Relaxed surfaces of Sc2Se (Pnma)

Miller indices refer to the conventional cell with roughly a = 7.3 Å, b = 3.6 Å, c = 9.5 Å. A slab's termination, or an adsorbate's site, needn't be the most stable one. Unless it was free, the lattice is the bulk crystal's, which may come from another functional.

A (100) slab (8 Sc and 4 Se atoms), relaxed in RPBE:
12
Lattice="3.6036 0 0 0 9.5955 0 0 0 21.4514" pbc="T T F"
Se 2.703 6.402 7.544
Sc 0.901 4.328 7.756
Sc 2.703 1.744 8.777
Sc 0.901 7.795 8.997
Sc 2.703 5.309 10.218
Se 0.901 3.209 10.33
Se 2.703 8.007 11.122
Sc 0.901 0.511 11.233
Sc 2.703 2.997 12.454
Sc 0.901 6.542 12.675
Sc 2.703 9.126 13.696
Se 0.901 1.604 13.907

A (100) slab with H added as an adsorbate (1 H, 16 Sc and 8 Se atoms), relaxed in RPBE with the first 12 atoms held:
25
Lattice="7.2072 0 0 0 9.5955 0 0 0 21.4514" pbc="T T F"
Se 2.703 6.402 6.294
Se 6.306 6.402 6.294
Sc 0.901 4.328 6.506
Sc 4.505 4.328 6.506
Sc 2.703 1.744 7.527
Sc 6.306 1.744 7.527
Sc 0.901 7.795 7.747
Sc 4.505 7.795 7.747
Sc 2.703 5.309 8.968
Sc 6.306 5.309 8.968
Se 0.901 3.209 9.08
Se 4.505 3.209 9.08
Se 6.306 8.028 9.819
Se 2.703 7.986 9.883
Sc 0.917 0.515 9.996
Sc 4.489 0.515 9.996
Sc 2.703 3.023 11.219
Sc 6.306 3.01 11.204
Sc 0.837 6.598 11.447
Sc 4.568 6.598 11.447
Sc 6.306 9.141 12.421
Sc 2.703 9.185 12.434
H 6.306 7.093 12.619
Se 0.895 1.632 12.679
Se 4.51 1.632 12.679

A (100) slab with H added as an adsorbate (1 H, 16 Sc and 8 Se atoms), relaxed in RPBE with the first 12 atoms held:
25
Lattice="7.2072 0 0 0 9.5955 0 0 0 21.4514" pbc="T T F"
Se 2.703 6.402 6.294
Se 6.306 6.402 6.294
Sc 0.901 4.328 6.506
Sc 4.505 4.328 6.506
Sc 2.703 1.744 7.527
Sc 6.306 1.744 7.527
Sc 0.901 7.795 7.747
Sc 4.505 7.795 7.747
Sc 2.703 5.309 8.968
Sc 6.306 5.309 8.968
Se 0.901 3.209 9.08
Se 4.505 3.209 9.08
Se 2.703 8.031 9.856
Se 6.306 8.022 9.869
Sc 0.9 0.518 9.98
Sc 4.506 0.518 9.98
H 2.703 5.161 11.121
Sc 2.703 2.988 11.188
Sc 6.306 2.986 11.195
Sc 0.908 6.578 11.392
Sc 4.498 6.578 11.392
Sc 2.703 9.122 12.435
Sc 6.306 9.125 12.453
Se 0.906 1.608 12.651
Se 4.499 1.608 12.651

A (100) slab with OH added as an adsorbate (1 H, 1 O, 16 Sc and 8 Se atoms), relaxed in RPBE with the first 12 atoms held:
26
Lattice="7.2072 0 0 0 9.5955 0 0 0 21.4514" pbc="T T F"
Se 2.703 6.402 6.294
Se 6.306 6.402 6.294
Sc 0.901 4.328 6.506
Sc 4.505 4.328 6.506
Sc 2.703 1.744 7.527
Sc 6.306 1.744 7.527
Sc 0.901 7.795 7.747
Sc 4.505 7.795 7.747
Sc 2.703 5.309 8.968
Sc 6.306 5.309 8.968
Se 0.901 3.209 9.08
Se 4.505 3.209 9.08
Se 6.307 8.013 9.824
Se 2.703 7.982 9.875
Sc 0.916 0.514 10.009
Sc 4.49 0.514 10.006
Sc 2.703 3.047 11.227
Sc 6.306 2.985 11.192
Sc 0.882 6.604 11.494
Sc 4.523 6.601 11.491
Sc 2.705 9.212 12.413
Sc 6.305 9.189 12.44
Se 0.897 1.66 12.705
Se 4.508 1.661 12.706
O 6.304 7.013 12.833
H 6.303 6.677 13.745

A (100) slab with OH added as an adsorbate (1 H, 1 O, 16 Sc and 8 Se atoms), relaxed in RPBE with the first 12 atoms held:
26
Lattice="7.2072 0 0 0 9.5955 0 0 0 21.4514" pbc="T T F"
Se 2.703 6.402 6.294
Se 6.306 6.402 6.294
Sc 0.901 4.328 6.506
Sc 4.505 4.328 6.506
Sc 2.703 1.744 7.527
Sc 6.306 1.744 7.527
Sc 0.901 7.795 7.747
Sc 4.505 7.795 7.747
Sc 2.703 5.309 8.968
Sc 6.306 5.309 8.968
Se 0.901 3.209 9.08
Se 4.505 3.209 9.08
Se 6.306 7.921 9.947
Se 2.703 8.012 9.857
Sc 0.866 0.504 9.988
Sc 4.54 0.504 9.988
Sc 6.306 2.966 11.173
Sc 2.703 3.216 11.343
Sc 1.097 6.427 11.531
Sc 4.309 6.427 11.531
Sc 2.703 9.213 12.421
O 2.703 5.184 12.548
Sc 6.306 9.107 12.456
Se 0.892 1.632 12.658
Se 4.514 1.632 12.658
H 2.703 5.189 13.526

A (100) slab with N added as an adsorbate (1 N, 16 Sc and 8 Se atoms), relaxed in RPBE with the first 12 atoms held:
25
Lattice="7.2072 0 0 0 9.5955 0 0 0 21.4514" pbc="T T F"
Se 2.703 6.402 6.294
Se 6.306 6.402 6.294
Sc 0.901 4.328 6.506
Sc 4.505 4.328 6.506
Sc 2.703 1.744 7.527
Sc 6.306 1.744 7.527
Sc 0.901 7.795 7.747
Sc 4.505 7.795 7.747
Sc 2.703 5.309 8.968
Sc 6.306 5.309 8.968
Se 0.901 3.209 9.08
Se 4.505 3.209 9.08
Se 2.703 8.135 9.801
Se 6.307 7.955 9.899
Sc 0.835 0.526 9.979
Sc 4.572 0.526 9.979
Sc 6.306 2.962 11.186
Sc 2.703 3.144 11.251
N 2.702 5.223 11.259
Sc 1.053 6.434 11.393
Sc 4.353 6.432 11.392
Sc 2.704 9.191 12.414
Sc 6.305 9.165 12.444
Se 0.907 1.631 12.661
Se 4.498 1.633 12.662

A (100) slab with N added as an adsorbate (1 N, 16 Sc and 8 Se atoms), relaxed in RPBE with the first 12 atoms held:
25
Lattice="7.2072 0 0 0 9.5955 0 0 0 21.4514" pbc="T T F"
Se 2.703 6.402 6.294
Se 6.306 6.402 6.294
Sc 0.901 4.328 6.506
Sc 4.505 4.328 6.506
Sc 2.703 1.744 7.527
Sc 6.306 1.744 7.527
Sc 0.901 7.795 7.747
Sc 4.505 7.795 7.747
Sc 2.703 5.309 8.968
Sc 6.306 5.309 8.968
Se 0.901 3.209 9.08
Se 4.505 3.209 9.08
Sc 0.901 0.565 9.886
Se 2.693 8.004 9.903
Se 6.315 8.005 9.903
Sc 4.503 0.512 9.995
Sc 2.743 2.984 11.198
Sc 6.267 2.982 11.197
Sc 4.504 6.447 11.315
Sc 0.9 6.442 11.46
Se 0.902 1.614 12.593
Sc 2.544 9.027 12.562
Sc 6.466 9.028 12.562
Se 4.504 1.505 12.659
N 0.901 7.868 12.853

A (112) slab (32 Sc and 16 Se atoms, net moment 16 μB), relaxed in r2SCAN:
48
Lattice="8.1087 0 0 3.1449 11.4222 0 0 0 24.5056" pbc="T T F"
Se 2.399 6.893 7.437
Sc 2.914 9.46 7.618
Se 5.675 4.841 7.866
Se 7.173 0.637 8.017
Sc 7.825 6.617 8.221
Sc 1.825 1.003 8.333
Sc 4.878 2.157 8.333
Sc 7.855 3.262 8.481
Sc 2.855 4.515 8.646
Sc 8.182 10.368 8.594
Se 5.466 9.747 8.715
Sc 4.589 7.157 9.128
Sc 9.801 7.822 10.062
Se 8.876 5.177 10.235
Sc 3.478 10.516 10.574
Se 3.991 3.053 10.742
Sc 6.132 4.735 10.653
Sc 3.394 0.333 10.881
Sc 6.349 1.494 10.94
Sc 6.698 8.448 11.055
Sc 1.274 2.662 11.216
Se 8.864 10.232 11.209
Se 3.996 8.064 11.661
Sc 3.083 5.473 11.751
Se 7.258 3.358 12.844
Sc 8.171 5.949 12.755
Se 2.39 1.19 13.296
Sc 9.98 8.76 13.29
Sc 4.555 2.974 13.451
Sc 4.904 9.928 13.566
Sc 7.86 11.09 13.624
Se 7.262 8.37 13.764
Sc 7.776 0.906 13.932
Sc 5.121 6.688 13.853
Se 2.378 6.245 14.271
Sc 1.452 3.6 14.443
Sc 6.665 4.265 15.377
Se 5.787 1.675 15.791
Sc 3.072 1.054 15.912
Sc 8.399 6.907 15.859
Sc 3.399 8.16 16.025
Sc 6.375 9.265 16.173
Sc 9.429 10.419 16.173
Sc 3.428 4.806 16.285
Se 4.081 10.785 16.488
Se 5.578 6.582 16.64
Sc 8.34 1.962 16.888
Se 8.855 4.529 17.069

A (101) slab (16 Sc and 8 Se atoms, net moment 2.8 μB), relaxed in r2SCAN with the first 10 atoms held:
24
Lattice="3.5708 0 0 0 11.9313 0 0 0 24.8686" pbc="T T F"
Sc 2.678 4.857 10.195
Sc 2.678 10.05 10.791
Sc 2.678 1.256 11.37
Sc 0.893 7.315 11.492
Se 0.893 3.325 11.651
Se 2.678 8.606 13.218
Sc 2.678 4.616 13.377
Sc 0.893 10.675 13.499
Sc 0.893 1.882 14.078
Sc 0.893 7.074 14.673
Se 2.678 4.231 7.443
Sc 2.678 0.113 7.744
Sc 0.893 6.096 7.949
Sc 0.893 9.422 8.221
Sc 0.893 2.641 8.786
Se 2.678 7.605 9.367
Se 0.893 11.849 9.755
Se 2.678 0.082 15.114
Se 0.893 4.327 15.501
Sc 2.678 9.29 16.083
Sc 2.678 2.509 16.647
Sc 2.678 5.835 16.919
Sc 0.893 11.818 17.125
Se 0.893 7.7 17.426

A (301) slab (40 Sc and 20 Se atoms, net moment 7.6 μB), relaxed in r2SCAN:
60
Lattice="3.5708 0 0 0 29.2778 0 0 0 25.4818" pbc="T T F"
Se 2.678 5.586 7.457
Se 0.893 1.068 7.876
Sc 2.678 10.268 7.883
Sc 2.678 14.542 7.879
Sc 0.893 25.48 7.887
Sc 0.893 19.372 7.98
Sc 2.678 28.206 8.15
Sc 0.893 3.734 8.206
Se 2.678 17.258 8.174
Sc 0.893 7.361 8.448
Se 0.893 12.411 8.4
Sc 2.678 22.134 8.456
Se 2.678 25.936 9.92
Sc 2.678 1.472 9.981
Sc 0.893 16.273 10.011
Se 0.893 21.114 10.247
Sc 2.678 5.247 10.269
Sc 0.893 10.194 10.285
Sc 2.678 19.025 10.424
Se 2.678 8.09 10.453
Sc 2.678 13.006 10.546
Sc 0.893 23.917 10.572
Sc 0.893 27.73 10.936
Se 0.893 3.307 11.029
Se 2.678 16.763 12.112
Sc 2.678 21.658 12.313
Sc 0.893 7.122 12.361
Se 0.893 12.003 12.417
Sc 0.893 1.075 12.72
Sc 2.678 25.48 12.692
Sc 2.678 9.892 12.762
Sc 0.893 14.764 12.79
Sc 2.678 3.845 13.121
Se 2.678 28.241 13.065
Sc 0.893 18.586 13.169
Se 0.893 23.481 13.37
Se 2.678 7.659 14.453
Sc 2.678 12.514 14.546
Sc 2.678 16.327 14.91
Sc 0.893 27.238 14.935
Se 0.893 2.876 15.029
Sc 0.893 21.219 15.057
Sc 2.678 0.772 15.196
Sc 0.893 5.719 15.213
Se 2.678 19.13 15.234
Sc 0.893 9.494 15.5
Sc 2.678 23.971 15.471
Se 0.893 14.308 15.562
Sc 2.678 3.605 17.034
Sc 0.893 18.11 17.025
Se 2.678 27.833 17.082
Sc 2.678 7.232 17.276
Sc 0.893 12.038 17.332
Se 0.893 22.986 17.308
Sc 2.678 20.872 17.502
Sc 0.893 0.698 17.599
Se 2.678 9.898 17.606
Sc 2.678 14.764 17.594
Sc 0.893 25.702 17.603
Se 0.893 5.38 18.025

A (211) slab (40 Sc and 20 Se atoms, net moment 18.9 μB), relaxed in r2SCAN:
60
Lattice="10.1047 0 0 -2.5237 9.881 0 0 0 26.5729" pbc="T T F"
Sc -0.52 9.044 7.652
Se 6.998 4.102 7.811
Se 6.911 9.392 7.985
Sc 7.528 1.496 8.294
Se 1.896 3.508 8.314
Sc 4.448 8.176 8.337
Sc 4.304 4.998 8.43
Sc 1.313 6.218 8.368
Sc 7.651 6.685 8.568
Sc 3.857 1.584 8.732
Se 1.914 8.783 8.839
Sc -0.744 4.049 9.278
Sc 0.805 1.336 9.718
Se 5.64 6.433 10.324
Sc 6.28 3.704 10.526
Sc 5.86 0.41 10.739
Sc -0.063 8.51 10.711
Se 8.344 1.845 10.774
Sc 3.041 7.159 10.893
Sc 6.389 9.007 10.871
Sc 2.559 3.894 11.036
Se 0.578 5.774 10.953
Se 3.213 1.197 11.317
Sc 8.072 6.276 11.746
Sc -0.499 3.619 12.416
Se 4.379 8.678 12.802
Sc 5.016 5.979 13.019
Sc 1.21 0.891 13.137
Sc 4.547 2.701 13.206
Se 7.001 4.078 13.17
Sc 7.633 1.368 13.436
Se -0.682 8.061 13.403
Sc 1.772 9.438 13.366
Sc 1.303 6.16 13.554
Se 1.94 3.462 13.771
Sc 6.819 8.521 14.157
Sc 8.352 5.864 14.827
Se 5.63 1.061 15.256
Sc 3.76 8.245 15.537
Se 5.741 6.366 15.62
Sc -0.07 3.133 15.702
Sc 3.278 4.981 15.679
Se 0.499 0.414 15.799
Sc 2.983 1.849 15.834
Sc 6.382 3.629 15.862
Sc 0.04 8.435 16.047
Se 0.68 5.706 16.249
Sc 8.038 0.922 16.855
Sc 7.063 8.09 17.295
Se 4.405 3.356 17.734
Sc 4.986 0.674 17.84
Sc -1.332 5.454 18.004
Sc 2.015 7.142 18.143
Sc 1.871 3.963 18.235
Sc 5.006 5.921 18.205
Sc 1.315 0.763 18.278
Se 4.423 8.632 18.259
Se -0.592 2.748 18.588
Se -0.679 8.038 18.761
Sc 6.839 3.095 18.92

A (012) slab (32 Sc and 16 Se atoms, net moment 15.6 μB), relaxed in r2SCAN:
48
Lattice="7.2802 0 0 0 11.8472 0 0 0 25.708" pbc="T T F"
Se 4.806 2.445 7.39
Sc 4.957 5.038 7.72
Se 2.385 6.104 7.957
Sc 3.674 8.537 8.217
Sc 3.546 0.266 8.261
Sc 2.419 3.341 8.384
Se 6.069 7.332 8.673
Sc 7.108 1.484 8.908
Sc 6.037 10.132 8.983
Se 1.372 10.893 9.338
Sc 0.164 5.132 9.69
Sc 1.208 8.109 9.819
Sc 4.864 3.138 10.258
Sc 3.748 6.135 10.408
Se 5.026 0.396 10.489
Se 2.278 3.967 11.02
Sc 3.507 9.98 10.996
Sc 2.396 1.235 11.088
Sc 6.047 7.97 11.63
Sc 7.193 11.063 11.798
Se 5.881 5.211 11.915
Sc 0.109 2.934 12.386
Se 1.371 8.845 12.439
Sc 1.199 6.085 12.537
Sc 4.839 0.915 13.171
Sc 3.75 4.066 13.322
Se 5.011 10.002 13.269
Se 2.241 1.789 13.793
Sc 3.553 7.784 13.91
Sc 2.407 10.877 14.078
Sc 6.036 5.765 14.62
Se 5.918 3.033 14.688
Sc 7.147 8.867 14.712
Se 1.386 6.604 15.219
Sc 0.108 0.865 15.3
Sc 1.224 3.862 15.45
Sc 4.849 10.738 15.889
Sc 3.804 1.868 16.018
Se 5.012 7.954 16.37
Sc 2.397 8.715 16.725
Sc 3.468 5.516 16.8
Se 2.429 11.515 17.035
Sc 6.059 3.659 17.324
Sc 7.186 6.734 17.447
Sc 0.034 10.31 17.491
Se 6.025 0.896 17.751
Sc 1.317 1.962 17.988
Se 1.166 4.555 18.318

A (113) slab (40 Sc and 20 Se atoms, net moment 16.1 μB), relaxed in r2SCAN:
60
Lattice="8.1087 0 0 -3.3914 13.4854 0 0 0 25.9368" pbc="T T F"
Se 0.845 10.27 7.419
Se -2.495 12.272 7.359
Sc 2.94 8.535 7.692
Sc 1.337 1.272 8.055
Sc -1.964 9.767 8.111
Sc 2.937 11.897 8.079
Se 0.602 3.763 8.925
Se 3.891 1.355 9.15
Sc -0.333 12.206 9.097
Sc 6.605 1.946 9.184
Sc 3.361 4.064 9.303
Sc 6.379 5.134 9.529
Se -1.01 7.783 9.697
Se 3.951 10.043 9.728
Sc 1.299 6.308 9.828
Sc 1.154 9.557 10.145
Sc 4.868 12.691 10.142
Sc 4.333 7.386 10.294
Sc 1.934 1.743 11.159
Sc 1.762 13.102 11.24
Sc -1.853 10.033 11.282
Se 7.301 1.335 11.719
Sc 4.971 2.894 11.689
Se -0.945 12.608 11.75
Sc -0.203 4.018 11.948
Se 2.261 7.787 11.996
Se 5.546 5.584 12.082
Sc 2.823 5.108 12.42
Sc -0.439 7.269 12.399
Sc 3.282 10.341 12.364
Sc 0.193 10.79 13.537
Sc -3.069 12.951 13.517
Sc 4.58 7.717 13.572
Se -2.507 10.271 13.941
Se 2.316 12.475 13.855
Sc 3.348 0.555 13.989
Sc 6.283 1.679 14.248
Se 3.952 3.238 14.217
Se 0.698 5.451 14.187
Sc 6.1 4.956 14.696
Sc 1.606 8.025 14.654
Sc 1.211 2.83 14.778
Sc 3.53 10.672 15.643
Sc 2.995 5.367 15.794
Sc -1.4 8.502 15.792
Sc -1.546 11.75 16.109
Se 3.911 8.015 16.209
Se 0.764 10.275 16.24
Sc 1.483 12.924 16.408
Sc 7.893 0.508 16.634
Sc 4.649 2.627 16.753
Se -0.746 3.218 16.787
Sc 0.087 5.852 16.839
Se 2.543 0.81 17.011
Sc 1.718 8.292 17.826
Sc 1.808 3.301 17.882
Sc 4.925 6.161 17.858
Sc 4.922 9.523 18.244
Se -1.092 7.789 18.518
Se 2.249 5.787 18.578

A (103) slab (32 Sc and 16 Se atoms, net moment 3.1 μB), relaxed in r2SCAN:
48
Lattice="3.5708 0 0 0 23.7983 0 0 0 25.419" pbc="T T F"
Se 0.893 22.354 7.449
Sc 0.893 19.671 7.543
Se 0.893 2.486 7.667
Sc 2.678 9.64 8.078
Sc 2.678 0.513 8.337
Sc 0.893 7.033 8.314
Sc 2.678 4.294 8.569
Sc 0.893 12.239 8.613
Sc 0.893 16.573 8.638
Se 2.678 14.553 8.988
Se 2.678 18.533 9.256
Sc 2.678 21.392 9.362
Se 0.893 9.254 10.181
Se 0.893 5.222 10.437
Sc 0.893 2.372 10.474
Sc 2.678 7.28 11.073
Sc 0.893 13.967 11.123
Sc 2.678 11.173 11.164
Sc 0.893 19.307 11.242
Sc 2.678 16.506 11.251
Sc 0.893 23.239 11.471
Se 2.678 21.266 12.149
Se 2.678 1.399 12.315
Sc 2.678 4.228 12.311
Sc 0.893 9.134 13.108
Se 0.893 11.963 13.104
Se 0.893 15.894 13.27
Sc 2.678 13.921 13.948
Sc 2.678 17.854 14.177
Sc 0.893 20.655 14.168
Sc 0.893 2.189 14.255
Sc 0.893 6.082 14.346
Sc 2.678 23.194 14.296
Sc 2.678 10.99 14.945
Se 2.678 8.141 14.982
Se 2.678 4.109 15.238
Sc 0.893 15.769 16.057
Se 0.893 18.627 16.163
Se 0.893 22.608 16.431
Sc 2.678 1.123 16.806
Sc 2.678 20.588 16.781
Sc 0.893 9.068 16.851
Sc 2.678 6.33 17.105
Sc 0.893 12.85 17.082
Sc 0.893 3.722 17.341
Se 2.678 10.876 17.753
Sc 2.678 17.49 17.876
Se 2.678 14.807 17.97

A (100) slab (16 Sc and 8 Se atoms, net moment 4.4 μB), relaxed in r2SCAN:
24
Lattice="3.5708 0 0 0 9.4528 0 0 0 28.6363" pbc="T T F"
Se 2.678 6.382 7.485
Sc 0.893 4.324 7.724
Sc 2.678 1.722 8.782
Sc 0.893 7.714 8.961
Sc 2.678 5.202 10.066
Se 0.893 3.13 10.295
Se 2.678 7.828 11.078
Sc 0.893 0.482 11.233
Sc 2.678 3.057 12.424
Sc 0.893 6.355 12.612
Sc 2.678 8.935 13.678
Se 0.893 1.586 13.877
Se 2.678 6.313 14.76
Sc 0.893 4.209 14.959
Sc 2.678 1.629 16.024
Sc 0.893 7.783 16.212
Sc 2.678 5.208 17.403
Se 0.893 3.102 17.558
Se 2.678 7.856 18.341
Sc 0.893 0.476 18.57
Sc 2.678 2.987 19.676
Sc 0.893 6.448 19.854
Sc 2.678 9.05 20.912
Se 0.893 1.656 21.151

A (104) slab (40 Sc and 20 Se atoms, net moment 11 μB), relaxed in r2SCAN:
60
Lattice="3.5708 0 0 0 30.6164 0 0 0 25.2106" pbc="T T F"
Sc 2.678 19.324 7.743
Sc 0.893 26.298 7.78
Sc 2.678 0.458 7.943
Se 0.893 12.114 7.953
Se 2.678 28.306 8.03
Se 0.893 8.116 8.083
Sc 0.893 21.946 8.114
Sc 0.893 16.758 8.183
Se 2.678 24.291 8.237
Sc 0.893 5.402 8.365
Sc 2.678 14.02 8.656
Sc 2.678 10.18 8.812
Sc 0.893 2.422 9.757
Se 0.893 19.152 9.837
Sc 2.678 7.355 10.046
Sc 0.893 29.191 9.977
Se 2.678 4.526 10.245
Sc 2.678 26.444 10.292
Se 0.893 15.124 10.435
Sc 0.893 23.9 10.437
Se 2.678 0.583 10.677
Sc 0.893 12.291 10.731
Sc 2.678 21.126 10.711
Sc 2.678 17.245 10.867
Sc 0.893 9.418 11.948
Sc 0.893 5.502 12.131
Sc 2.678 14.303 12.392
Se 0.893 26.007 12.368
Sc 2.678 2.762 12.484
Se 2.678 11.456 12.629
Se 0.893 22.079 12.582
Sc 0.893 0.157 12.727
Se 2.678 7.528 12.843
Sc 0.893 19.231 12.819
Sc 2.678 28.033 13.079
Sc 2.678 24.117 13.263
Sc 0.893 16.29 14.343
Se 0.893 2.336 14.533
Sc 0.893 12.409 14.499
Sc 2.678 21.244 14.48
Sc 2.678 9.635 14.773
Se 2.678 18.411 14.775
Sc 0.893 7.091 14.919
Se 0.893 29.009 14.965
Sc 2.678 4.344 15.234
Sc 0.893 26.18 15.164
Se 2.678 14.383 15.374
Sc 2.678 0.497 15.454
Sc 0.893 23.355 16.398
Sc 0.893 19.515 16.555
Sc 2.678 28.133 16.846
Se 0.893 9.244 16.974
Sc 2.678 16.777 17.027
Sc 2.678 11.589 17.097
Se 2.678 25.419 17.127
Se 0.893 5.229 17.181
Sc 0.893 2.461 17.268
Se 2.678 21.42 17.257
Sc 2.678 7.237 17.43
Sc 0.893 14.211 17.468

A (102) slab (24 Sc and 12 Se atoms, net moment 4.2 μB), relaxed in r2SCAN with the first 14 atoms held:
36
Lattice="3.5708 0 0 0 17.3596 0 0 0 26.5125" pbc="T T F"
Sc 2.678 15.039 11.134
Sc 2.678 4.667 11.414
Sc 0.893 7.416 11.82
Sc 2.678 9.944 12.298
Sc 0.893 12.693 12.703
Sc 0.893 2.321 12.984
Se 0.893 5.113 13.454
Sc 0.893 16.529 13.48
Se 2.678 14.484 13.903
Se 0.893 8.982 14.179
Se 2.678 0.993 14.628
Sc 2.678 6.937 14.602
Sc 2.678 3.786 15.098
Sc 2.678 10.773 15.378
Sc 2.678 15.901 7.656
Sc 0.893 1.162 7.803
Sc 2.678 3.731 7.997
Sc 0.893 13.583 8.993
Sc 0.893 6.118 9.085
Se 0.893 16.431 9.619
Sc 0.893 10.353 9.735
Se 2.678 8.31 9.784
Se 0.893 3.046 10.017
Sc 2.678 0.972 10.592
Se 2.678 12.218 10.616
Sc 0.893 13.502 15.739
Sc 2.678 16.075 16.395
Sc 0.893 1.609 16.612
Sc 0.893 8.377 16.922
Sc 0.893 5.301 17.471
Se 0.893 11.179 17.451
Se 2.678 3.219 17.829
Se 0.893 14.97 18.146
Sc 2.678 13.039 18.317
Se 2.678 7.107 18.646
Sc 2.678 9.78 18.971

A (210) slab (40 Sc and 20 Se atoms, net moment 18.5 μB), relaxed in r2SCAN:
60
Lattice="9.4528 0 0 0 10.1982 0 0 0 26.9479" pbc="T T F"
Se 6.595 4.932 7.326
Se 7.584 10.031 7.326
Sc 6.351 2.273 7.823
Sc 7.828 7.373 7.823
Sc 9.079 4.315 8.248
Sc 5.101 9.414 8.248
Sc 0.335 1.133 8.494
Sc 4.391 6.232 8.494
Sc 3.017 2.961 9.062
Sc 1.71 8.06 9.062
Se 2.879 0.274 9.231
Se 1.847 5.373 9.231
Se 7.825 2.296 10.008
Se 6.354 7.395 10.008
Sc 6.411 4.632 10.219
Sc 7.768 9.731 10.219
Sc 5.19 1.482 10.696
Sc 8.989 6.581 10.696
Sc 0.499 3.616 11.099
Sc 4.228 8.715 11.099
Sc 1.59 0.535 11.618
Sc 3.136 5.634 11.618
Se 3.103 2.841 11.832
Se 1.623 7.94 11.832
Se 7.86 4.733 12.555
Se 6.319 9.832 12.555
Sc 7.797 1.95 12.784
Sc 6.382 7.049 12.784
Sc 5.228 3.987 13.272
Sc 8.951 9.086 13.272
Sc 4.225 1.014 13.676
Sc 0.502 6.113 13.676
Sc 1.655 3.051 14.164
Sc 3.071 8.15 14.164
Se 1.593 0.268 14.392
Se 3.133 5.367 14.392
Se 6.35 2.16 15.115
Se 7.829 7.259 15.115
Sc 7.862 4.466 15.33
Sc 6.317 9.565 15.33
Sc 8.954 1.385 15.849
Sc 5.225 6.485 15.849
Sc 4.262 3.52 16.252
Sc 0.464 8.619 16.252
Sc 3.042 0.369 16.729
Sc 1.684 5.468 16.729
Se 1.627 2.705 16.94
Se 3.099 7.804 16.94
Se 6.574 4.727 17.717
Se 7.606 9.827 17.717
Sc 6.436 2.04 17.886
Sc 7.743 7.139 17.886
Sc 9.117 3.868 18.454
Sc 5.062 8.967 18.454
Sc 0.374 0.686 18.7
Sc 4.352 5.785 18.7
Sc 3.102 2.728 19.125
Sc 1.625 7.827 19.125
Se 2.857 0.069 19.622
Se 1.869 5.169 19.622

A (113) slab (40 Sc and 20 Se atoms, net moment 21.1 μB), relaxed in r2SCAN:
60
Lattice="8.1087 0 0 -3.3914 13.4854 0 0 0 25.1585" pbc="T T F"
Se 2.304 12.623 7.613
Sc 4.524 7.84 7.679
Sc 0.221 10.948 7.699
Se -2.4 10.305 7.835
Sc -2.982 13.002 7.801
Sc 3.392 0.595 8.008
Se 4.123 3.264 8.076
Se 0.801 5.409 8.085
Sc 6.333 1.652 8.406
Sc 1.436 7.93 8.63
Sc 6.231 5.032 8.698
Sc 1.299 2.857 8.792
Sc 3.473 10.65 9.433
Sc 3.1 5.474 9.642
Sc -1.476 8.537 9.809
Se 3.91 8.077 10.246
Se 0.759 10.187 10.177
Sc -1.559 11.802 10.226
Sc 1.441 12.885 10.441
Se 2.441 1.008 10.541
Se -0.801 3.208 10.477
Sc 4.555 2.698 10.79
Sc 0.153 5.779 10.822
Sc 7.839 0.572 11.014
Sc 1.845 8.361 11.938
Sc 5.117 6.228 11.977
Sc 1.509 3.164 12.056
Se 2.435 5.71 12.44
Se -0.866 7.916 12.402
Sc 4.934 9.546 12.386
Se 5.674 0.916 12.718
Sc -0.217 10.565 12.772
Se -2.525 12.195 12.757
Sc 6.6 3.462 13.103
Sc 2.992 0.398 13.182
Sc 2.872 11.751 13.22
Sc 0.27 6.054 14.144
Sc -0.153 0.847 14.337
Sc 3.554 3.928 14.369
Se 5.668 5.618 14.617
Se 0.801 3.418 14.681
Sc 3.276 7.226 14.717
Sc -1.832 8.309 14.932
Se 0.808 12.035 14.912
Se 3.958 9.925 14.982
Sc -1.915 11.574 15.35
Sc 5.008 1.152 15.516
Sc 1.244 9.461 15.726
Sc 6.81 3.769 16.367
Sc 1.878 1.594 16.461
Sc 3.282 12.181 16.528
Sc 1.776 4.974 16.752
Se 7.308 1.217 17.073
Se 3.986 3.362 17.082
Sc 4.717 6.031 17.15
Se -0.992 9.806 17.324
Sc -0.409 7.11 17.357
Se 2.413 7.488 17.545
Sc 4.496 9.163 17.46
Sc 0.193 12.272 17.479
